Relaxed structures from a DFT study of a Si dangling bond (backed by three Si) near the interface of La-doped HfO2/SiO2 on Si(001)

They can include metastable forms and reference structures, such as a clean host or a free molecule. Learned potentials proposed many of the starting structures, and made any amorphous part.

A periodic cell (H7Hf58La8O256Si244, charge +1), relaxed in HSE06:
573
Lattice="10.8885 10.8885 0 -10.8885 10.8885 0 -0.2157 0.2866 38.3443" pbc="T T T"
Si -3.544 12.384 0.16
Si 7.345 12.385 0.158
Si -4.464 6.6 0.339
Si 6.423 6.598 0.34
Si -7.34 9.471 0.294
Si 3.546 9.47 0.297
Si -1.643 3.963 0.467
Si 4.294 4.349 0.529
Si 1.629 7.015 0.471
Si -0.961 10.033 0.524
Si 9.929 10.034 0.523
Si -1.643 14.85 0.471
Si 4.295 15.24 0.528
Si 1.631 17.904 0.469
Si 0.676 0.949 0.628
Si 0.674 11.836 0.63
Si -5.581 8.32 1.532
Si 5.307 8.319 1.532
Si -5.359 13.511 1.508
Si 5.529 13.511 1.506
Si -2.875 5.504 1.711
Si -0.018 8.212 1.674
Si -2.876 16.392 1.713
Si -0.017 19.1 1.672
Si -0.141 2.775 1.829
Si -8.39 10.923 1.781
Si 2.497 10.923 1.784
Si -2.653 10.976 1.815
Si 8.235 10.977 1.813
Si -0.141 13.661 1.834
Si 2.763 5.522 1.862
Si 2.764 16.411 1.862
Si -6.854 12.3 2.938
Si 4.034 12.301 2.937
Si -1.451 6.872 2.995
Si -4.17 9.59 2.964
Si 6.718 9.591 2.962
Si -4.162 14.938 3.042
Si 6.727 14.939 3.039
Si -1.45 17.761 2.993
Si 1.309 4.138 3.083
Si -6.813 6.976 3.111
Si 4.074 6.975 3.111
Si 1.311 15.027 3.084
Si 1.255 9.531 3.177
Si 1.257 20.42 3.174
Si -1.453 1.48 3.254
Si -1.454 12.365 3.259
Si 2.694 2.759 4.382
Si -0.088 5.516 4.389
Si 5.398 5.494 4.387
Si -2.81 8.228 4.361
Si 8.08 8.229 4.357
Si -5.531 10.943 4.353
Si 5.358 10.943 4.351
Si 2.696 13.648 4.383
Si -0.087 16.406 4.389
Si 5.399 16.382 4.386
Si 2.661 8.224 4.5
Si -0.077 10.934 4.507
Si 10.814 10.939 4.498
Si -2.844 13.702 4.532
Si 8.044 13.702 4.53
Si 2.663 19.114 4.499
Si 4.011 4.153 5.747
Si 4.014 15.042 5.748
Si 1.333 1.413 5.79
Si -1.428 4.178 5.798
Si -4.124 6.845 5.755
Si 1.273 6.846 5.79
Si 6.765 6.847 5.752
Si -6.857 9.61 5.787
Si -1.472 9.563 5.786
Si 4.031 9.611 5.785
Si 9.421 9.57 5.775
Si -4.209 12.288 5.793
Si 1.334 12.303 5.79
Si 6.679 12.29 5.791
Si -1.427 15.067 5.797
Si 1.275 17.736 5.789
Si -0.063 2.789 7.12
Si 2.644 5.484 7.125
Si -5.501 8.214 7.112
Si -0.083 8.221 7.141
Si 5.388 8.215 7.108
Si -2.82 10.93 7.131
Si 8.072 10.93 7.125
Si -5.544 13.682 7.136
Si -0.063 13.677 7.119
Si 5.344 13.679 7.139
Si 2.644 16.372 7.125
Si -0.083 19.118 7.132
Si -2.776 5.522 7.165
Si -8.21 10.949 7.164
Si 2.678 10.948 7.163
Si -2.775 16.414 7.16
Si 1.289 4.136 8.489
Si -1.422 6.874 8.525
Si 4.015 6.857 8.465
Si -4.162 9.573 8.495
Si 1.293 9.58 8.497
Si 6.729 9.579 8.486
Si -6.881 12.326 8.517
Si -1.442 12.301 8.462
Si 4.002 12.328 8.518
Si 9.446 12.302 8.463
Si -4.154 15.03 8.485
Si 1.29 15.025 8.488
Si 6.733 15.028 8.491
Si 4.017 17.741 8.469
Si -1.42 17.775 8.511
Si 1.296 20.466 8.498
Si -0.058 0.087 9.834
Si 5.376 5.51 9.841
Si 2.658 8.199 9.847
Si 8.089 8.236 9.85
Si -5.497 10.968 9.849
Si -0.056 10.979 9.834
Si 5.389 10.961 9.838
Si -2.819 13.635 9.838
Si 8.062 13.623 9.847
Si -0.054 16.401 9.838
Si 5.372 16.391 9.849
Si 2.631 2.786 9.858
Si -0.047 5.499 9.859
Si -2.793 8.236 9.858
Si 2.616 13.664 9.864
Si 2.655 19.08 9.852
Si -1.433 4.095 11.144
Si -1.422 15.003 11.124
Si 1.316 6.836 11.242
Si -4.141 6.858 11.205
Si -6.852 9.582 11.161
Si -1.433 9.635 11.166
Si 4.029 9.599 11.156
Si 9.45 9.633 11.16
Si -9.597 12.322 11.24
Si -6.879 15.021 11.182
Si 3.998 15.012 11.183
Si 1.319 17.707 11.242
Si -4.148 17.756 11.207
Si -4.177 12.308 11.272
Si 1.272 12.327 11.257
Si 6.689 12.31 11.275
Si -2.78 5.419 12.496
Si -5.486 8.271 12.536
Si -0.074 8.276 12.489
Si 5.388 8.278 12.53
Si 2.704 10.947 12.538
Si -8.17 10.966 12.546
Si -2.786 16.304 12.476
Si -0.099 19.137 12.474
Si -0.072 2.819 12.613
Si 2.694 5.437 12.597
Si 8.112 10.945 12.584
Si -2.745 10.971 12.594
Si -5.605 13.676 12.616
Si -0.119 13.727 12.588
Si 5.248 13.66 12.632
Si 2.672 16.29 12.614
Si -1.401 6.823 13.752
Si -6.835 6.864 13.833
Si 1.297 9.635 13.842
Si -1.41 17.688 13.751
Si 1.298 20.471 13.826
Si 4.054 6.881 13.851
Si -4.106 9.604 13.931
Si 6.758 9.6 13.947
Si -4.184 15.032 13.894
Si 6.671 15.044 13.883
Si 1.323 4.102 14.038
Si -1.458 12.392 13.989
Si 9.34 12.4 13.994
Si -6.937 12.306 14.074
Si 3.896 12.297 14.088
Si 1.303 14.932 14.052
Si 0.442 0.64 14.711
Si 0.233 5.861 15.136
Si -2.951 7.909 15.092
Si 2.484 8.059 15.105
Si 0.313 11.347 15.085
Si 0.233 16.718 15.124
Si -2.958 18.786 15.081
Si 2.507 18.911 15.121
Si -5.265 5.791 15.197
Si -5.261 16.665 15.184
Si -5.241 11.17 15.28
Si 5.612 11.182 15.281
Si -3.111 13.504 15.319
Si 7.714 13.548 15.343
Si 1.984 13.051 15.42
Si -8.802 13.153 15.377
O 1.345 17.852 15.533
O -4.102 6.876 15.634
O 1.355 6.968 15.554
O -4.102 17.753 15.632
O -4.179 12.326 15.749
O 6.69 12.337 15.75
O -2.017 19.241 16.336
O -2.024 8.368 16.353
H -0.1 10.845 16.411
H -5.868 16.095 16.413
H 5.02 16.113 16.428
O -7.697 8.578 16.478
O 3.184 8.597 16.471
O -0.387 5.417 16.564
O -5.813 10.444 16.621
O 5.06 10.464 16.635
O -0.383 16.301 16.562
O -2.688 3.451 16.671
O -2.672 14.307 16.668
O 2.018 2.347 17.031
O 2.034 13.237 17.08
Si -7.074 9.771 17.363
Si 3.803 9.775 17.372
O -8.217 10.85 17.616
O 2.665 10.844 17.678
Si -1.989 19.174 17.938
Si -1.972 8.315 17.955
Si -0.361 5.63 18.149
Si -0.364 16.503 18.147
Si -2.76 3.987 18.201
Si -9.003 12.118 18.249
Si -2.758 14.846 18.192
Si 1.923 12.138 18.311
O 0.332 0.752 18.416
O -3.65 5.329 18.36
O -1.431 9.738 18.429
O 9.42 9.714 18.413
O -3.658 16.184 18.354
O -0.999 7.103 18.538
O -3.447 7.985 18.509
O 7.424 7.951 18.479
O -1.008 17.976 18.534
O 0.379 11.696 18.597
O -1.272 4.412 18.695
O -1.274 15.286 18.693
O 1.113 5.596 18.793
O 4.32 9.147 18.767
O -6.578 9.16 18.767
O 1.11 16.482 18.794
O -5.69 6.721 19.087
O 5.192 6.697 19.093
O -3.395 13.676 19.075
O 7.489 13.696 19.066
Si -4.073 6.649 19.206
Si -4.079 17.507 19.196
Si -0.564 10.674 19.433
Si 10.319 10.665 19.367
O -8.411 12.549 19.674
O 2.579 12.572 19.713
Si -6.612 7.863 19.764
Si 4.281 7.852 19.762
O -5.197 11.892 19.896
O 5.704 11.897 19.881
O 2.812 7.214 20.026
O 2.809 18.106 20.019
O 3.211 4.654 20.138
Si 2.055 5.777 20.1
O 3.217 15.551 20.139
Si 2.055 16.666 20.098
O 0.342 9.568 20.241
O 0.371 20.479 20.176
Si -4.333 13.18 20.288
Si 6.557 13.187 20.279
O -1.511 11.461 20.436
O 9.41 11.474 20.387
O -3.596 6.681 20.744
O -5.289 14.473 20.68
O 5.604 14.477 20.682
O -3.592 17.555 20.731
O -7.986 9.863 20.866
O 2.896 9.87 20.866
O -5.763 8.478 21.02
O 5.125 8.477 21.018
Hf -6.123 10.605 21.089
Hf 4.764 10.609 21.066
O 0.575 3.11 21.262
O 0.593 13.992 21.259
Si -6.619 15.184 21.314
Si 4.274 15.188 21.314
O 1.061 5.669 21.4
Si -9.466 9.779 21.441
O 1.061 16.554 21.399
La -0.941 7.425 21.516
Si 1.43 9.776 21.474
La -0.951 18.296 21.502
O -1.393 5.024 21.583
O 8.501 9.188 21.639
O -3.426 12.998 21.619
O 7.477 13.004 21.6
O -1.389 15.897 21.583
O -2.398 9.19 21.665
Hf -8.78 12.843 21.652
Hf 2.129 12.843 21.67
Si 0.044 4.426 21.981
Si 0.051 15.303 21.979
O 4.91 5.567 22.072
Hf -2.505 11.184 22.123
Hf 8.401 11.188 22.074
O 4.918 16.461 22.07
O -9.808 11.185 22.188
O 1.093 11.186 22.216
Hf -4.088 8.314 22.34
Hf 6.802 8.328 22.333
O -4.544 10.417 22.349
O 6.364 10.424 22.305
O -6.979 11.819 22.34
O 3.931 11.812 22.347
O 1.095 8.545 22.416
O -7.428 14.289 22.373
O 3.473 14.294 22.38
O 1.067 19.439 22.382
La -3.558 4.63 22.465
La -3.56 15.521 22.456
O -3.05 17.708 23.142
O -3.053 6.813 23.157
O 9.635 11.474 23.53
O 0.008 4.167 23.563
O -1.247 11.466 23.559
O 0.017 15.044 23.56
O 2.661 6.82 23.688
O 2.662 17.73 23.658
O -0.665 7.462 23.774
O -5.587 8.136 23.827
O 5.301 8.14 23.822
O -0.666 18.349 23.764
Hf 4.499 6.375 23.921
O -8.945 12.869 23.898
O 1.968 12.867 23.915
Hf 4.493 17.262 23.918
O -5.112 13.406 24.089
O 5.796 13.4 24.098
Hf -6.905 12.639 24.228
Hf 4.004 12.628 24.234
O -3.327 9.118 24.347
O 7.559 9.119 24.335
O -4.708 5.123 24.433
Hf 1.173 7.875 24.437
O -4.699 16.014 24.43
Hf 1.172 18.77 24.416
Hf 0.463 0.814 24.536
Hf 0.481 11.701 24.548
O -9.541 9.928 24.934
Hf -2.238 7.491 24.99
O 1.356 9.922 24.951
O -6.714 10.801 25.022
O 4.189 10.792 25.033
Hf -2.238 18.381 24.981
Hf -5.017 9.721 25.291
Hf 5.879 9.709 25.306
O 0.805 6.049 25.44
O 0.814 16.94 25.419
Hf -0.169 4.307 25.53
Hf -0.165 15.199 25.525
O -1.883 5.498 25.587
O -1.877 16.392 25.585
O -0.5 2.16 25.742
O -0.487 13.054 25.744
Hf -4.876 14.539 25.764
Hf 6.012 14.54 25.77
O 4.182 5.886 25.858
O 4.171 16.785 25.855
O -6.671 13.576 26.183
O 4.224 13.571 26.188
O 2.237 7.944 26.298
O -1.063 8.488 26.27
O 2.23 18.843 26.282
O -1.071 19.383 26.262
O -3.166 13.859 26.398
O 7.723 13.873 26.42
O -6.084 8.665 26.582
O 4.803 8.656 26.591
Hf -8.118 9.888 26.567
Hf 2.777 9.879 26.577
O -4.222 10.887 26.672
O 6.678 10.877 26.683
O -8.956 11.778 26.695
O 1.935 11.772 26.703
O 1.521 4.023 26.806
Hf 2.32 5.952 26.786
O -3.468 7.396 26.823
O 1.518 14.923 26.804
Hf 2.312 16.854 26.784
O -3.473 18.288 26.814
O -4.574 5.041 27.329
O -4.564 15.923 27.328
Hf 5.395 6.849 27.364
Hf -5.496 6.858 27.359
Hf -1.714 12.876 27.446
Hf -1.714 1.988 27.455
O -1.005 4.1 27.541
Hf -2.591 5.451 27.545
O -1.008 14.989 27.538
Hf -2.585 16.346 27.544
O -1.203 10.919 27.766
O 9.685 10.919 27.77
Hf -7.678 12.863 27.835
Hf 3.216 12.858 27.84
Hf -1.882 8.796 28.027
O -6.818 10.883 27.964
O 4.076 10.879 27.97
Hf -1.884 19.692 28.023
O 3.793 5.959 28.296
O 3.789 16.858 28.293
O 1.087 6.145 28.411
O -9.165 9.572 28.43
O 1.725 9.571 28.434
O 1.08 17.041 28.408
Hf -4.734 11.23 28.554
Hf 6.157 11.226 28.563
O -1.66 6.81 28.7
O -1.664 17.707 28.698
O -0.132 2.145 28.81
Hf 0.686 4.065 28.806
O -0.131 13.036 28.805
Hf 0.686 14.954 28.801
O -3.279 12.68 28.947
O 7.611 12.676 28.955
O 2.519 3.379 29.149
O -3.475 9.605 29.055
O 7.415 9.602 29.062
O -5.851 13.003 29.07
O 5.039 13 29.075
O 2.519 14.266 29.146
Hf -10.54 11.065 29.19
Hf 0.35 11.066 29.184
O -5.117 7.226 29.307
O 5.775 7.22 29.311
O -2.869 4.652 29.433
O -2.866 15.544 29.431
O -0.535 9.165 29.509
O -0.538 20.053 29.509
O -8.618 11.813 29.584
O 2.274 11.811 29.586
Hf 1.147 7.741 29.713
Hf 1.145 18.633 29.714
O -7.687 8.015 29.845
O 3.204 8.012 29.84
Hf -7.64 10.039 29.979
Hf 3.248 10.037 29.987
Hf -4.19 14.185 30.144
Hf 6.697 14.184 30.148
Hf 4.125 6.169 30.247
O -5.633 10.203 30.16
O 5.255 10.2 30.168
Hf 4.125 17.06 30.243
O -5.792 15.314 30.527
O 5.096 15.316 30.524
O -0.051 4.636 30.658
Hf -4.425 8.618 30.651
Hf 6.463 8.614 30.655
O -0.05 15.525 30.656
Hf -1.801 5.895 30.81
O 2.177 16.654 30.846
Hf -1.801 16.782 30.812
O 2.177 5.766 30.851
O -2.78 7.619 30.912
O -2.782 18.503 30.919
O -0.171 7.144 31.028
O -0.171 18.033 31.029
O -0.099 0.54 31.188
O 1.497 9.254 31.208
O -0.093 11.426 31.184
La -7.311 13.248 31.154
La 3.577 13.247 31.157
O 1.491 20.152 31.203
O -4.792 12.904 31.66
O 6.094 12.904 31.665
O 1.18 2.902 31.762
O -3.03 4.273 31.843
Si 1.332 4.675 31.811
O -5.779 7.422 31.761
O 5.105 7.423 31.764
O 1.18 13.79 31.761
O -3.028 15.159 31.841
Si 1.333 15.564 31.808
O -7.543 10.902 31.866
O 3.343 10.902 31.871
La -1.119 8.949 32.007
La -1.121 19.838 32.008
Si 0.048 1.795 32.201
Si 0.049 12.682 32.198
O -1.444 2.356 32.319
O -1.444 13.239 32.311
O -3.627 9.584 32.48
O 7.261 9.584 32.482
O 2.938 4.297 32.567
O 2.939 15.187 32.563
O -1.621 6.56 32.941
O -1.621 17.444 32.943
Si -2.414 3.401 33.069
Hf -8.597 9.709 33.067
Hf 2.291 9.706 33.073
Si -2.411 14.285 33.065
O 0.649 5.227 33.159
O 0.652 16.117 33.157
Si -6.259 7.436 33.326
Si 4.629 7.435 33.33
Si -4.862 12.856 33.282
Si 6.025 12.856 33.286
O -7.782 7.948 33.365
O 3.106 7.946 33.374
O -6.069 13.922 33.629
O 4.817 13.922 33.631
O 0.518 1.329 33.704
O 0.515 12.218 33.703
Si 3.974 4.446 33.797
O 4.783 5.864 33.767
O -5.105 11.346 33.811
O 5.784 11.347 33.814
Si 3.972 15.336 33.795
O 4.781 16.754 33.767
Si -0.749 5.615 33.88
O 0.3 9.728 33.881
Si -4.404 9.858 33.883
Si 6.485 9.858 33.885
O -3.511 13.454 33.907
O 7.375 13.457 33.91
Si -0.746 16.499 33.88
O 0.3 20.616 33.88
O -1.586 4.248 34.144
O -5.38 8.562 34.105
O 5.509 8.561 34.107
O -1.58 15.128 34.139
O -7.833 10.675 34.631
O 3.056 10.675 34.635
Si -10.843 11.078 34.784
Si 0.044 11.079 34.785
O 3.265 4.435 35.218
O -3.498 9.883 35.241
O 7.392 9.882 35.242
O 3.258 15.324 35.215
O -0.378 6.186 35.34
O -1.463 11.405 35.28
O 9.426 11.404 35.279
O -0.379 17.069 35.341
Si -8.273 11.29 36.025
Si 2.614 11.291 36.028
O -9.892 10.998 36.092
O 0.995 11.002 36.092
O -8.145 12.904 36.063
O 2.746 12.905 36.069
Si 2.506 3.578 36.336
Si -2.643 10.81 36.254
Si 8.247 10.809 36.253
Si 2.505 14.467 36.336
O 0.963 4.074 36.354
O 0.961 14.958 36.357
Si 0.092 5.41 36.67
Si 0.092 16.296 36.673
O -3.632 11.86 37.047
O 7.258 11.861 37.046
O -7.423 10.627 37.251
O 3.463 10.627 37.255
H -4.045 7.41 37.448
H 6.841 7.407 37.448
O -1.851 9.957 37.392
O 9.039 9.957 37.392
O -1.196 4.973 37.524
O 0.936 6.489 37.505
O -1.194 15.862 37.531
O 0.939 17.376 37.503
H 0.808 1.789 37.657
O 3.166 3.93 37.748
H 0.805 12.676 37.659
O 3.166 14.826 37.745
O -2.876 3.117 38.221
O 5.096 5.749 38.224
O -2.875 14.004 38.222
O 5.099 16.639 38.224
O 2.413 19.353 38.249
O 2.411 8.464 38.252
